Relaxed point defects in AgBi5Nb4O18 (Cm)

Each is one defect in a periodic cell, named by the atoms that it adds and removes. Nearby atoms may have rearranged, and its site needn't be the most stable one. Unless it was free, the lattice is the bulk crystal's, which may come from another functional.

O in place of one Ag atom (Ag3Bi20Nb16O73, charge -3), relaxed in r2SCAN:
112
Lattice="11.0045 0 -0.003 5.3464 0 11.0926 2.829 -12.5317 -5.5478" pbc="T T T"
O 12.35 -11.472 -4.169
O 6.771 -10.874 -4.201
O 7.979 -8.63 -3.072
Nb 13.682 -10.409 -2.962
Nb 8.349 -10.478 -2.907
Bi 5.452 -12.484 -2.589
Bi 5.71 -7.54 -2.581
Bi 11.433 -7.67 -2.52
O 13.658 -8.624 -2.146
O 4.561 -10.475 -1.939
O 10.031 -10.404 -1.901
O 12.555 -11.047 -1.498
O 7.197 -10.868 -1.442
O 7.031 -6.271 -1.351
O 4.286 -6.292 -1.301
O 9.773 -6.336 -1.256
O 12.556 -6.214 -1.26
O 3.222 -3.92 -0.357
O 5.923 -8.57 -0.294
O 8.729 -3.974 -0.326
O 11.521 -8.637 -0.242
Nb 11.018 -10.458 -0.065
Nb 5.456 -10.378 -0.121
Nb 2.713 -2.1 -0.082
Nb 8.277 -2.141 -0.074
Bi 13.73 -7.567 0.088
Bi 8.179 -7.472 0.189
Bi 10.957 -5.056 0.238
Bi 5.411 -4.948 0.256
O 9.427 -10.238 0.928
O 14.907 -10.188 0.915
O 6.672 -2.365 0.9
O 12.15 -2.347 0.915
O 12.219 -10.864 1.387
O 6.676 -10.833 1.363
O 4.088 -6.201 1.426
O 6.9 -6.2 1.409
O 9.402 -1.771 1.435
O 3.917 -1.722 1.364
O 9.62 -6.289 1.465
O 12.357 -6.288 1.488
O 5.949 -0.03 2.384
O 5.114 -3.962 2.522
Nb 8.204 -10.434 2.641
O 7.897 -8.584 2.624
O 10.678 -3.971 2.625
O 11.499 -0.028 2.566
Nb 13.769 -10.435 2.723
O 13.428 -8.595 2.748
Nb 5.48 -2.102 2.655
Nb 11.016 -2.102 2.657
Bi 5.625 -7.531 2.942
Bi 8.244 -0.083 2.945
Bi 16.405 -12.49 3
Bi 11.214 -7.558 2.993
Bi 8.461 -4.986 2.996
Bi 13.911 -5.026 2.975
O 9.945 -10.439 3.614
O 7.193 -2.223 3.629
O 12.743 -2.206 3.624
O 15.475 -10.48 3.661
O 12.572 -10.956 4.107
O 7.09 -10.896 4.124
O 4.37 -1.692 4.134
O 9.817 -1.639 4.1
O 9.721 -6.308 4.203
O 15.192 -6.305 4.204
O 6.922 -6.209 4.172
O 12.446 -6.26 4.258
O 16.858 -8.527 4.919
O 11.405 -8.643 5.224
O 8.665 -3.989 5.241
O 7.83 -0.06 5.241
O 13.397 -0.041 5.17
O 14.186 -3.986 5.276
Ag 13.728 -12.52 5.506
Nb 10.878 -10.446 5.47
Nb 8.147 -2.171 5.478
Nb 13.673 -2.167 5.464
Ag 5.409 -0.013 5.514
Ag 10.953 -0.021 5.517
Nb 16.69 -10.379 5.603
Bi 7.938 -7.595 5.639
Bi 13.599 -7.585 5.786
Bi 10.83 -5.087 5.758
Bi 5.296 -5.035 5.811
O 12.086 -2.389 6.447
O 9.347 -10.171 6.534
O 15.026 -10.233 6.478
O 6.577 -2.423 6.458
O 9.347 -1.735 6.933
O 14.862 -1.732 6.926
O 17.8 -9.21 6.957
O 6.798 -6.331 7.014
O 9.536 -6.333 7.026
O 12.27 -6.323 6.99
O 15.029 -6.331 7.004
O 5.869 -0.041 7.94
O 11.418 -0.036 7.932
O 16.073 -3.996 8.135
O 10.544 -3.98 8.174
Nb 5.377 -2.109 8.239
Nb 10.917 -2.119 8.218
Bi 8.395 -4.994 8.531
Bi 8.056 -0.012 8.484
Bi 13.899 -5.036 8.579
O 7.145 -2.136 9.135
O 12.635 -2.171 9.16
O 15.263 -1.707 9.674
O 9.771 -1.623 9.651
O 7.792 -0.019 10.697
O 13.279 -0.048 10.713

O in place of one Nb atom (Ag4Bi20Nb15O73, charge +1), loosely relaxed in r2SCAN:
112
Lattice="11.0045 0 -0.003 5.3464 0 11.0926 2.829 -12.5317 -5.5478" pbc="T T T"
Ag 8.297 -12.495 -5.524
Ag 2.871 -11.972 -5.195
O 12.215 -11.208 -4.34
O 6.76 -10.863 -4.143
O 8.858 -12.516 -3.206
Nb 8.355 -10.429 -2.859
O 7.959 -8.597 -2.887
Bi 5.485 -12.364 -2.646
Bi 5.748 -7.571 -2.497
Bi 11.135 -7.504 -2.487
O 13.47 -10.162 -2.355
O 13.404 -8.865 -2.161
O 4.85 -10.382 -1.908
O 10.125 -10.329 -1.934
O 12.795 -10.925 -1.419
O 7.332 -10.968 -1.339
O 4.236 -6.35 -1.264
O 9.726 -6.32 -1.266
O 12.505 -6.281 -1.275
O 7.002 -6.222 -1.256
O 10.731 -12.458 -0.398
O 3.228 -3.994 -0.264
O 8.721 -3.951 -0.322
O 11.428 -8.573 -0.175
O 6 -8.549 -0.189
Ag 13.814 -12.494 -0.111
Nb 5.472 -10.358 -0.105
Nb 2.689 -2.229 -0.078
Nb 8.218 -2.129 -0.094
Nb 10.901 -10.365 -0.039
Bi 8.152 -7.48 0.241
Bi 13.652 -7.504 0.259
Bi 5.409 -5.039 0.264
Bi 10.904 -4.985 0.319
O 9.331 -10.151 0.939
O 14.846 -10.228 0.857
O 12.104 -2.558 0.864
O 6.62 -2.374 0.867
O 12.144 -10.865 1.388
O 3.881 -1.661 1.35
O 9.351 -1.677 1.402
O 6.671 -10.856 1.474
O 4.111 -6.274 1.523
O 6.86 -6.251 1.524
O 9.581 -6.269 1.514
O 12.368 -6.217 1.522
O 11.561 -0.177 2.122
Nb 13.705 -10.456 2.636
O 10.57 -3.986 2.551
O 5.156 -3.944 2.605
Nb 5.457 -2.09 2.628
Nb 11.008 -2.146 2.63
Nb 8.2 -10.429 2.651
O 13.384 -8.61 2.675
O 7.842 -8.602 2.774
Bi 8.236 -0.04 2.888
Bi 10.872 -12.506 3.006
Bi 5.64 -7.518 3.029
Bi 11.205 -7.493 3.027
Bi 8.397 -5.001 3.022
Bi 13.947 -4.977 3.064
O 9.994 -10.37 3.605
O 15.503 -10.44 3.564
O 12.668 -2.199 3.621
O 7.225 -2.089 3.591
O 12.603 -11.023 4.099
O 4.338 -1.625 4.086
O 9.869 -1.536 4.083
O 7.253 -11.083 4.26
O 9.662 -6.313 4.293
O 15.198 -6.29 4.306
O 6.922 -6.226 4.28
O 12.454 -6.179 4.283
O 16.967 -8.661 5.211
O 11.567 -8.529 5.172
O 13.365 -0.027 5.174
O 10.223 -12.456 5.276
O 8.654 -3.915 5.272
O 14.205 -3.94 5.263
Nb 16.377 -10.44 5.389
Nb 13.654 -2.122 5.447
Nb 10.904 -10.265 5.472
Nb 8.15 -2.112 5.454
Ag 5.453 -0.042 5.512
Bi 8.118 -7.527 5.668
Bi 13.604 -7.476 5.771
Bi 5.349 -5.016 5.863
Bi 10.832 -5.018 5.862
O 9.432 -9.787 6.399
O 6.564 -2.298 6.425
O 12.063 -2.329 6.429
O 14.885 -10.16 6.474
O 14.846 -1.698 6.929
O 9.329 -1.627 6.919
O 6.811 -6.372 7.091
O 9.531 -6.337 7.058
O 12.283 -6.271 7.061
O 15.07 -6.281 7.101
O 5.914 -0.015 7.919
O 11.385 -0.035 7.89
O 10.503 -3.952 8.105
O 16.083 -3.95 8.14
Nb 5.376 -2.083 8.242
Nb 10.84 -2.096 8.212
Bi 13.547 -0.088 8.423
Bi 8.308 -5.091 8.54
Bi 13.824 -4.976 8.608
O 12.608 -2.192 9.107
O 7.136 -2.138 9.181
O 9.705 -1.588 9.675
O 15.25 -1.619 9.669
O 13.152 -0.068 10.617

O in place of one Nb atom (Ag4Bi20Nb15O73, charge -1, atomic moments summing to 1.8 μB), loosely relaxed in r2SCAN:
112
Lattice="11.0045 0 -0.003 5.3464 0 11.0926 2.829 -12.5317 -5.5478" pbc="T T T"
O 12.197 -10.907 -4.189
O 6.725 -10.845 -4.147
Nb 8.376 -10.414 -2.968
O 2.394 -8.602 -2.994
O 7.959 -8.592 -2.969
Nb 13.838 -10.454 -2.886
Bi 5.669 -7.466 -2.583
Bi 11.281 -7.511 -2.504
Bi 5.588 -12.252 -2.318
O 4.526 -10.341 -2.075
O 10.068 -10.365 -1.954
O 7.348 -11.09 -1.492
O 12.637 -10.967 -1.456
O 4.233 -6.283 -1.263
O 12.498 -6.181 -1.277
O 9.704 -6.356 -1.204
O 6.962 -6.285 -1.245
O 11.527 -8.571 -0.343
O 3.231 -3.921 -0.316
O 8.75 -3.924 -0.324
Ag 13.822 -12.472 -0.06
Nb 11.03 -10.357 -0.11
Nb 8.234 -2.092 -0.097
Nb 2.748 -2.091 -0.038
Ag 8.222 -12.248 0.167
O 5.307 -8.525 0.213
Bi 8.205 -7.472 0.263
Bi 13.696 -7.437 0.266
Bi 10.897 -4.962 0.329
Bi 5.408 -4.946 0.322
O 5.039 -9.822 0.441
O 14.708 -10.05 0.641
O 9.512 -10.057 0.947
O 6.663 -2.381 0.872
O 12.139 -2.367 0.889
O 6.945 -11.07 1.424
O 12.241 -10.83 1.357
O 3.919 -1.688 1.41
O 9.386 -1.626 1.368
O 9.567 -6.29 1.494
O 4.094 -6.214 1.517
O 6.842 -6.247 1.495
O 12.317 -6.223 1.542
O 14.253 -12.526 2.343
O 6.044 -0.052 2.324
O 11.456 -0.032 2.419
O 10.531 -3.92 2.49
O 5.137 -3.939 2.572
Nb 8.232 -10.388 2.671
Nb 13.718 -10.436 2.703
O 13.415 -8.575 2.651
O 7.862 -8.549 2.679
Nb 5.472 -2.057 2.696
Nb 11.038 -2.056 2.682
Bi 16.467 -12.485 2.788
Bi 5.664 -7.516 3.027
Bi 8.221 -0.041 2.955
Bi 11.195 -7.514 3.057
Bi 8.419 -4.974 3.058
Bi 13.93 -4.942 3.098
O 15.548 -10.388 3.449
O 10.034 -10.48 3.589
O 12.667 -2.355 3.647
O 7.242 -2.175 3.606
O 7.13 -10.944 4.133
O 9.829 -1.598 4.112
O 12.649 -10.903 4.155
O 4.401 -1.623 4.173
O 9.704 -6.281 4.263
O 15.191 -6.323 4.285
O 6.919 -6.217 4.289
O 12.438 -6.214 4.318
O 16.1 -12.53 5.055
O 16.932 -8.625 5.226
O 8.676 -3.961 5.243
O 14.226 -4.009 5.189
O 7.715 -0.009 5.194
O 11.387 -8.606 5.256
O 13.287 -0.249 5.276
Nb 16.456 -10.454 5.419
Nb 10.881 -10.414 5.463
Nb 8.147 -2.155 5.468
Nb 13.639 -2.179 5.5
Bi 8.043 -7.532 5.807
Bi 13.603 -7.507 5.824
Bi 5.324 -5.039 5.773
Bi 10.829 -5.022 5.811
O 9.254 -10.199 6.368
O 14.82 -10.214 6.362
O 6.588 -2.451 6.462
O 12.077 -2.541 6.488
O 9.357 -1.698 6.911
O 6.771 -6.271 7.037
O 14.87 -1.821 6.966
O 9.548 -6.306 7.078
O 12.24 -6.289 7.062
O 15.012 -6.265 7.052
O 5.994 -0.079 7.822
O 10.521 -3.974 8.203
Nb 5.413 -2.186 8.233
Nb 10.93 -2.133 8.211
O 16.073 -4.03 8.284
Bi 8.13 -0.048 8.458
Bi 8.331 -4.943 8.631
Bi 13.855 -5.016 8.658
O 12.658 -2.158 9.122
O 7.177 -2.133 9.152
O 15.31 -1.603 9.649
O 9.789 -1.622 9.655
O 7.812 -0.023 10.692
Ag 5.379 -0.027 11.075
Ag 10.869 -0.037 11.06

O in place of one Nb atom (Ag4Bi20Nb15O73, charge -3), loosely relaxed in r2SCAN:
112
Lattice="11.0045 0 -0.003 5.3464 0 11.0926 2.829 -12.5317 -5.5478" pbc="T T T"
O 12.19 -10.946 -4.193
O 6.734 -10.839 -4.171
Nb 8.369 -10.425 -2.96
O 2.424 -8.612 -3.019
Nb 13.853 -10.458 -2.921
O 7.952 -8.597 -2.905
Bi 5.744 -7.476 -2.584
Bi 11.27 -7.54 -2.501
Bi 5.557 -12.268 -2.356
O 4.522 -10.351 -2.062
O 10.082 -10.412 -1.996
O 7.341 -11.167 -1.587
O 12.637 -10.93 -1.47
O 9.795 -6.315 -1.261
O 12.543 -6.258 -1.285
O 4.264 -6.33 -1.247
O 7.009 -6.278 -1.243
O 10.682 -12.523 -0.372
O 11.515 -8.625 -0.335
O 3.246 -3.952 -0.295
O 8.779 -3.949 -0.336
Nb 10.96 -10.416 -0.095
Nb 2.723 -2.101 -0.051
Nb 8.244 -2.125 -0.103
Ag 13.887 -12.255 -0.029
Ag 8.161 -12.507 0.061
O 6.138 -9.88 0.246
Bi 13.74 -7.54 0.223
Bi 8.146 -7.533 0.293
Bi 5.402 -4.95 0.321
Bi 10.922 -5.008 0.35
O 5.99 -8.473 0.548
O 9.321 -10.135 0.83
O 14.363 -9.881 0.931
O 6.661 -2.447 0.853
O 12.14 -2.402 0.906
O 6.556 -10.643 1.427
O 3.928 -1.688 1.374
O 9.378 -1.672 1.376
O 11.974 -10.821 1.494
O 4.144 -6.303 1.527
O 9.579 -6.27 1.52
O 12.357 -6.33 1.523
O 6.882 -6.194 1.546
O 6.084 -0.091 2.259
O 8.673 -12.525 2.382
O 11.437 -0.061 2.443
O 5.114 -3.955 2.532
O 10.565 -3.951 2.509
Nb 8.244 -10.38 2.641
Nb 13.737 -10.308 2.594
O 7.97 -8.523 2.692
Nb 5.49 -2.054 2.66
Nb 11.045 -2.08 2.693
Bi 16.371 -12.474 2.824
Bi 10.973 -12.486 2.946
Bi 8.263 -0.017 2.931
Bi 5.687 -7.532 2.958
O 13.321 -8.537 3.085
Bi 11.179 -7.516 3.076
Bi 8.418 -4.969 3.06
Bi 13.952 -4.953 3.082
O 9.962 -10.419 3.572
O 15.482 -10.418 3.564
O 12.677 -2.373 3.639
O 7.224 -2.178 3.623
O 12.435 -11.048 4.101
O 7.077 -10.888 4.069
O 4.374 -1.676 4.118
O 9.844 -1.644 4.119
O 9.69 -6.27 4.3
O 15.176 -6.325 4.286
O 6.935 -6.214 4.297
O 12.401 -6.172 4.331
O 14.219 -4.014 5.184
O 13.281 -0.253 5.236
O 11.335 -8.578 5.313
O 16.943 -8.609 5.308
O 8.654 -3.948 5.298
Ag 13.713 -12.525 5.444
Nb 10.943 -10.415 5.437
Nb 16.438 -10.414 5.417
Nb 13.625 -2.188 5.501
Nb 8.18 -2.119 5.467
Bi 13.608 -7.498 5.737
Bi 8.057 -7.523 5.801
Bi 5.341 -5.016 5.812
Bi 10.827 -5.007 5.835
O 9.261 -10.297 6.348
O 14.801 -10.197 6.348
O 12.066 -2.54 6.489
O 6.598 -2.319 6.458
O 14.835 -1.802 6.947
O 9.392 -1.683 6.913
O 6.778 -6.268 7.045
O 15.028 -6.284 7.025
O 9.557 -6.313 7.094
O 12.255 -6.285 7.057
O 11.391 -0.003 7.933
O 16.063 -3.981 8.143
O 10.523 -3.981 8.229
Nb 5.427 -2.108 8.233
Nb 10.901 -2.129 8.216
Bi 13.911 -5 8.629
Bi 8.342 -4.981 8.651
O 12.653 -2.151 9.118
O 7.136 -2.224 9.168
O 15.305 -1.657 9.674
O 9.752 -1.631 9.652
O 13.29 -0.033 10.607
O 7.705 -0.075 10.703
Ag 16.324 -0.008 11.064

O in place of one Nb atom (Ag4Bi20Nb15O73, charge -5), loosely relaxed in r2SCAN:
112
Lattice="11.0045 0 -0.003 5.3464 0 11.0926 2.829 -12.5317 -5.5478" pbc="T T T"
Ag 2.782 -12.307 -5.44
O 6.643 -10.86 -4.122
O 12.058 -10.84 -4.114
O 7.971 -8.623 -3.005
Nb 8.303 -10.506 -2.908
O 3.166 -7.792 -2.935
Bi 5.29 -12.352 -2.669
Bi 11.344 -12.327 -2.598
Bi 5.716 -7.61 -2.482
Bi 11.232 -7.619 -2.436
O 13.29 -8.585 -2.072
O 10.052 -10.413 -1.959
O 4.694 -10.395 -1.917
O 7.243 -10.873 -1.4
O 7.042 -6.264 -1.282
O 9.732 -6.329 -1.256
O 12.467 -11.122 -1.208
O 4.326 -6.333 -1.168
O 12.449 -6.194 -1.211
O 5.957 -8.562 -0.261
O 3.288 -3.978 -0.273
O 8.676 -3.969 -0.317
Nb 5.4 -10.369 -0.151
O 11.376 -8.557 -0.172
Nb 11.047 -10.43 -0.079
Nb 2.738 -2.186 -0.057
Nb 8.235 -2.14 -0.072
Bi 13.646 -7.564 0.176
Bi 8.187 -7.5 0.226
Bi 5.42 -4.971 0.33
Bi 10.905 -4.99 0.306
O 9.32 -10.342 0.863
O 14.822 -10.153 0.875
O 12.161 -2.517 0.901
O 6.623 -2.35 0.875
O 6.622 -10.892 1.373
O 9.399 -1.774 1.388
O 3.891 -1.682 1.379
O 12.083 -10.8 1.503
O 4.129 -6.271 1.533
O 6.868 -6.287 1.492
O 9.591 -6.304 1.476
O 12.352 -6.231 1.509
O 11.41 -0.228 2.322
O 5.974 -0.012 2.368
O 10.598 -4.042 2.548
O 5.094 -3.919 2.518
Nb 8.195 -10.464 2.557
O 7.912 -8.611 2.638
Nb 13.721 -10.437 2.682
O 13.395 -8.585 2.708
Nb 11.008 -2.157 2.693
Nb 5.517 -2.025 2.668
Bi 16.402 -12.53 2.936
Bi 5.709 -7.532 3.044
Bi 11.215 -7.523 3.002
Bi 13.981 -4.993 3.018
Bi 8.434 -4.974 3.08
O 9.973 -10.47 3.55
O 15.472 -10.444 3.564
O 7.169 -2.296 3.64
O 12.692 -2.29 3.655
O 7.06 -10.959 4.069
O 12.606 -10.981 4.125
O 4.365 -1.666 4.13
O 9.831 -1.681 4.115
O 9.74 -6.306 4.227
O 15.232 -6.307 4.27
O 6.948 -6.227 4.276
O 12.468 -6.234 4.264
O 13.368 -0.044 5.143
O 11.477 -8.593 5.193
O 16.939 -8.594 5.219
O 8.702 -3.97 5.2
O 7.748 -0.137 5.247
O 14.203 -3.966 5.26
Nb 10.849 -10.376 5.435
Nb 13.705 -2.143 5.447
Nb 16.415 -10.404 5.478
Nb 8.108 -2.129 5.452
Ag 5.392 -0.016 5.518
Ag 11.002 -0.009 5.485
Bi 10.908 -4.999 5.718
Bi 8.164 -7.619 5.847
Bi 13.58 -7.564 5.832
Bi 5.353 -5.067 5.826
O 9.277 -9.973 6.235
O 14.748 -10.164 6.353
O 6.592 -2.487 6.512
O 12.129 -2.356 6.459
O 9.628 -6.237 6.896
O 9.37 -1.754 6.909
O 14.883 -1.727 6.936
O 6.726 -6.364 7.046
O 12.284 -6.277 7.021
O 15.008 -6.283 7.04
O 11.39 -0.011 7.906
O 5.889 -0.083 7.986
O 10.611 -3.996 8.155
O 16.034 -4.003 8.218
Nb 10.887 -2.146 8.195
Nb 5.4 -2.149 8.261
Bi 8.363 -5.242 8.535
Bi 8.058 -0.008 8.514
Bi 13.823 -5.028 8.579
O 12.637 -2.139 9.142
O 7.14 -2.19 9.183
O 9.769 -1.657 9.657
O 15.268 -1.651 9.696
O 7.733 -0.032 10.725
O 13.259 -0.025 10.691
Ag 10.827 -0.014 11.079

O in place of one Nb atom (Ag4Bi20Nb15O73, charge -2, atomic moments summing to 0.9 μB), loosely relaxed in r2SCAN:
112
Lattice="11.0045 0 -0.003 5.3464 0 11.0926 2.829 -12.5317 -5.5478" pbc="T T T"
O 12.184 -10.907 -4.176
O 6.729 -10.842 -4.19
Nb 8.352 -10.398 -2.969
O 2.391 -8.589 -2.995
O 7.998 -8.551 -3.032
Nb 13.825 -10.44 -2.901
Bi 5.692 -7.461 -2.59
Bi 11.274 -7.514 -2.487
Bi 5.587 -12.22 -2.333
O 4.511 -10.335 -2.086
O 10.062 -10.383 -1.961
O 12.646 -10.954 -1.468
O 7.251 -10.932 -1.547
O 4.239 -6.294 -1.267
O 12.502 -6.186 -1.272
O 6.97 -6.291 -1.24
O 9.718 -6.346 -1.202
O 11.498 -8.588 -0.347
O 3.251 -3.94 -0.302
O 8.743 -3.935 -0.305
Ag 13.814 -12.464 -0.062
Nb 11.011 -10.391 -0.114
Nb 8.234 -2.088 -0.094
Ag 8.185 -12.475 0.005
Nb 2.751 -2.106 -0.045
Ag 0.028 -0.029 -0.009
O 5.308 -8.519 0.205
Bi 8.203 -7.493 0.299
Bi 13.69 -7.438 0.268
Bi 5.406 -4.961 0.311
Bi 10.895 -4.954 0.341
O 5.046 -9.816 0.431
O 14.713 -10.05 0.64
O 9.485 -10.144 0.93
O 6.659 -2.372 0.883
O 12.145 -2.385 0.888
O 12.251 -10.809 1.355
O 3.924 -1.695 1.406
O 9.388 -1.635 1.374
O 6.868 -11.08 1.485
O 6.841 -6.253 1.495
O 9.568 -6.292 1.5
O 4.093 -6.221 1.51
O 12.315 -6.228 1.542
O 6.019 -0.032 2.352
O 11.466 -0.038 2.417
O 10.529 -3.928 2.481
Nb 8.177 -10.448 2.618
O 7.861 -8.564 2.621
O 5.156 -3.949 2.57
Nb 13.713 -10.432 2.699
O 13.423 -8.571 2.661
Nb 5.475 -2.065 2.683
Nb 11.049 -2.056 2.681
Bi 16.473 -12.468 2.786
Bi 8.213 -0.026 2.939
Bi 5.689 -7.527 3.028
Bi 11.193 -7.503 3.07
Bi 8.425 -4.952 3.077
Bi 13.94 -4.942 3.105
O 15.55 -10.395 3.448
O 10.058 -10.469 3.588
O 7.236 -2.154 3.612
O 12.666 -2.38 3.653
O 9.85 -1.62 4.107
O 7.126 -10.932 4.165
O 12.651 -10.897 4.152
O 4.377 -1.657 4.152
O 9.706 -6.269 4.267
O 15.21 -6.309 4.287
O 6.934 -6.22 4.287
O 12.439 -6.198 4.315
O 16.937 -8.611 5.235
O 14.231 -4.008 5.2
O 8.67 -3.948 5.228
O 7.844 -0.008 5.192
O 11.381 -8.581 5.271
O 13.278 -0.252 5.255
Nb 10.865 -10.39 5.44
Nb 16.461 -10.445 5.41
Nb 13.637 -2.174 5.505
Nb 8.166 -2.121 5.474
Bi 8.046 -7.522 5.812
Bi 13.613 -7.505 5.834
Bi 5.325 -5.019 5.796
Bi 10.829 -5.002 5.822
O 14.817 -10.211 6.327
O 9.24 -10.191 6.356
O 12.085 -2.551 6.496
O 6.603 -2.393 6.471
O 9.382 -1.721 6.912
O 6.773 -6.265 7.041
O 14.872 -1.806 6.967
O 9.553 -6.298 7.079
O 12.243 -6.271 7.057
O 15.017 -6.257 7.051
O 11.427 -0.002 7.89
O 5.972 -0.08 8.007
O 10.519 -3.977 8.201
O 16.068 -4.012 8.249
Nb 5.427 -2.146 8.249
Nb 10.932 -2.126 8.227
Bi 8.088 -0.013 8.48
Bi 8.335 -4.942 8.638
Bi 13.876 -4.998 8.67
O 12.657 -2.187 9.136
O 7.197 -2.202 9.163
O 9.808 -1.638 9.679
O 15.307 -1.645 9.68
O 13.271 -0.009 10.624
O 7.808 -0.04 10.693
Ag 10.864 -0.022 11.067

O in place of one Nb atom (Ag4Bi20Nb15O73, charge -4, atomic moments summing to 0.9 μB), loosely relaxed in r2SCAN:
112
Lattice="11.0045 0 -0.003 5.3464 0 11.0926 2.829 -12.5317 -5.5478" pbc="T T T"
Ag 13.779 -12.307 -5.429
O 6.65 -10.886 -4.127
O 12.055 -10.844 -4.121
O 7.977 -8.612 -3.01
O 3.194 -8.369 -3.03
Nb 8.299 -10.487 -2.914
Bi 5.342 -12.366 -2.651
Bi 11.311 -12.325 -2.59
Bi 5.722 -7.539 -2.499
Bi 11.163 -7.524 -2.471
O 13.318 -8.703 -2.117
O 10.033 -10.416 -1.959
O 4.673 -10.454 -1.895
O 7.225 -10.872 -1.41
O 4.246 -6.321 -1.259
O 9.716 -6.316 -1.257
O 7.016 -6.224 -1.261
O 12.494 -6.218 -1.255
O 12.464 -11.098 -1.235
O 3.29 -3.954 -0.358
O 8.706 -3.956 -0.321
Nb 5.406 -10.345 -0.155
O 5.929 -8.539 -0.244
O 11.399 -8.548 -0.183
Ag 13.834 -12.518 -0.09
Nb 11.055 -10.388 -0.101
Nb 2.721 -2.135 -0.056
Nb 8.245 -2.115 -0.067
Bi 8.169 -7.479 0.244
Bi 13.664 -7.475 0.238
Bi 5.413 -4.944 0.348
Bi 10.892 -4.961 0.355
O 9.331 -10.323 0.856
O 14.827 -10.171 0.882
O 12.165 -2.545 0.897
O 6.628 -2.366 0.867
O 6.625 -10.904 1.364
O 9.405 -1.762 1.392
O 3.893 -1.703 1.371
O 12.089 -10.812 1.483
O 6.851 -6.259 1.507
O 9.582 -6.297 1.494
O 4.104 -6.249 1.51
O 12.359 -6.21 1.524
O 11.46 -0.262 2.323
O 5.971 -0.019 2.364
Nb 8.205 -10.455 2.544
O 10.574 -4.043 2.504
O 5.109 -3.929 2.492
O 7.896 -8.607 2.632
Nb 13.72 -10.423 2.66
O 13.399 -8.574 2.702
Nb 11.021 -2.149 2.712
Nb 5.531 -2.025 2.672
Bi 10.906 -12.529 2.93
Bi 16.433 -12.505 2.918
Bi 11.211 -7.487 3.036
Bi 5.688 -7.521 3.052
Bi 13.983 -4.955 3.085
Bi 8.435 -4.95 3.098
O 9.979 -10.478 3.54
O 15.469 -10.458 3.553
O 7.183 -2.312 3.632
O 12.699 -2.364 3.667
O 7.055 -10.973 4.045
O 12.605 -11.001 4.099
O 4.37 -1.673 4.119
O 9.844 -1.69 4.128
O 9.72 -6.296 4.27
O 15.243 -6.291 4.281
O 6.953 -6.233 4.284
O 12.465 -6.205 4.288
O 11.475 -8.586 5.219
O 16.947 -8.598 5.201
O 8.689 -3.976 5.219
O 7.747 -0.145 5.239
O 13.37 -0.093 5.159
O 14.273 -3.97 5.268
Nb 10.87 -10.384 5.423
Nb 16.411 -10.405 5.475
Nb 8.103 -2.112 5.468
Nb 13.696 -2.142 5.464
Ag 5.394 -0.01 5.504
Bi 8.131 -7.577 5.77
Bi 13.568 -7.542 5.838
Bi 10.825 -4.982 5.827
Bi 5.362 -5.051 5.865
O 9.286 -10.075 6.207
O 14.743 -10.159 6.342
O 6.576 -2.496 6.497
O 12.129 -2.425 6.463
O 9.36 -1.747 6.913
O 14.874 -1.729 6.947
O 9.555 -6.272 7.02
O 12.277 -6.261 7.048
O 6.784 -6.397 7.082
O 15.04 -6.29 7.077
O 11.399 -0.034 7.886
O 5.898 -0.087 7.962
O 10.543 -3.978 8.146
O 16.033 -4.002 8.197
Nb 10.91 -2.1 8.203
Nb 5.406 -2.131 8.259
Bi 8.368 -4.988 8.619
Bi 13.829 -4.983 8.615
O 12.643 -2.17 9.141
O 7.152 -2.213 9.161
O 9.784 -1.638 9.652
O 15.286 -1.643 9.699
O 7.739 -0.068 10.705
O 13.262 -0.029 10.685
Ag 10.836 -0.014 11.078
